Relaxed structures: Im-3m Li(111) on P63/mmc Hf(0001)

3 cells of Li(111) on 7 of Hf(0001), with [11-2] along [5-4-10]; the film is strained by −1.0% and −1.0% in the plane and +0.6% along its normal. The learned potential PET-MAD placed the film on the substrate, for up to three pairs of terminations. DFT then relaxed up to 6 Å on each side of the interface, with the rest of the substrate held and the rest of the film rigid, and the same atoms of each slab alone.

The interface (Hf35Li36), relaxed in r2SCAN+rVV10:
71
Lattice="-1.5914 8.269 0 -6.3655 -5.5126 0 0 0 36" pbc="T T F"
Hf -6.369 -1.838 6.556
Hf -3.186 -1.838 6.556
Hf -4.778 0.919 6.556
Hf -1.595 0.919 6.556
Hf -6.369 3.675 6.556
Hf -3.186 3.675 6.556
Hf -1.595 6.431 6.556
Hf -6.366 -3.676 8.977
Hf -4.775 -0.92 8.977
Hf -1.592 -0.92 8.977
Hf -6.366 1.836 8.977
Hf -3.183 1.836 8.977
Hf -4.775 4.593 8.977
Hf -1.592 4.593 8.977
Hf -6.365 -1.837 11.54
Hf -3.183 -1.837 11.54
Hf -4.774 0.919 11.54
Hf -1.591 0.919 11.54
Hf -6.365 3.675 11.54
Hf -3.183 3.675 11.54
Hf -1.591 6.431 11.54
Hf -6.351 -3.677 14.066
Hf -4.766 -0.927 14.073
Hf -1.591 -0.914 14.065
Hf -6.362 1.823 14.063
Hf -3.178 1.865 14.096
Hf -4.736 4.577 14.096
Hf -1.609 4.574 14.095
Hf -3.195 -1.856 16.486
Hf -6.367 -1.841 16.489
Hf -4.771 0.896 16.485
Hf -1.597 0.894 16.472
Hf -6.379 3.666 16.467
Hf -1.586 6.419 16.468
Hf -3.187 3.662 16.619
Li -6.588 -3.552 18.96
Li -1.625 -1.169 18.953
Li -6.173 1.949 18.951
Li -3.076 1.369 19.105
Li -5.23 4.679 19.113
Li -1.279 4.939 19.113
Li -4.781 -0.938 19.188
Li -3.17 3.642 20.592
Li -0.038 -0.005 20.909
Li -5.193 1.254 21.542
Li -6.491 -2.374 21.569
Li -2.664 -1.714 21.567
Li -2.37 1.134 22.289
Li -5.788 4.19 22.275
Li -1.399 5.644 22.299
Li -4.746 -0.951 23.502
Li -3.179 3.675 23.521
Li -1.592 8.261 23.685
Li -6.876 -2.77 24.512
Li -5.285 1.824 24.512
Li -3.694 6.418 24.512
Li -7.402 -0.011 25.392
Li -2.628 0.908 25.392
Li -5.811 4.583 25.392
Li -4.749 -0.926 26.526
Li -7.932 2.749 26.526
Li -3.158 3.668 26.526
Li -6.874 -2.765 27.548
Li -5.282 1.829 27.548
Li -3.691 6.423 27.548
Li -7.402 -0.002 28.218
Li -2.628 0.917 28.218
Li -5.811 4.592 28.218
Li -4.752 -0.919 29.582
Li -7.934 2.756 29.582
Li -3.16 3.675 29.582

The strained slab of Im-3m Li(111) alone (Li36), relaxed in r2SCAN+rVV10:
36
Lattice="-1.5914 8.269 0 -6.3655 -5.5126 0 0 0 25.6" pbc="T T F"
Li -2.169 -1.832 7.202
Li -5.322 1.803 7.205
Li -0.542 2.744 7.203
Li -2.66 0.912 8.481
Li -5.849 4.568 8.47
Li -1.093 5.501 8.464
Li -4.798 -0.932 9.165
Li -0.018 -0.013 9.19
Li -3.204 3.663 9.175
Li -2.151 -1.85 10.239
Li -5.317 1.822 10.239
Li -0.551 2.753 10.24
Li -2.658 0.905 11.298
Li -5.85 4.576 11.293
Li -1.071 5.509 11.29
Li -4.783 -0.93 12.203
Li -0.009 -0.008 12.217
Li -3.189 3.667 12.205
Li -2.137 -1.841 13.323
Li -5.32 1.835 13.323
Li -0.545 2.753 13.323
Li -4.254 -3.675 14.204
Li -2.662 0.919 14.204
Li -1.071 5.512 14.204
Li -4.784 -0.915 15.337
Li -0.01 0.003 15.337
Li -3.192 3.678 15.337
Li -2.134 -1.835 16.359
Li -5.317 1.84 16.359
Li -0.543 2.759 16.359
Li -4.254 -3.666 17.029
Li -2.662 0.928 17.029
Li -1.071 5.521 17.029
Li -4.786 -0.909 18.393
Li -0.012 0.01 18.393
Li -3.195 3.685 18.393
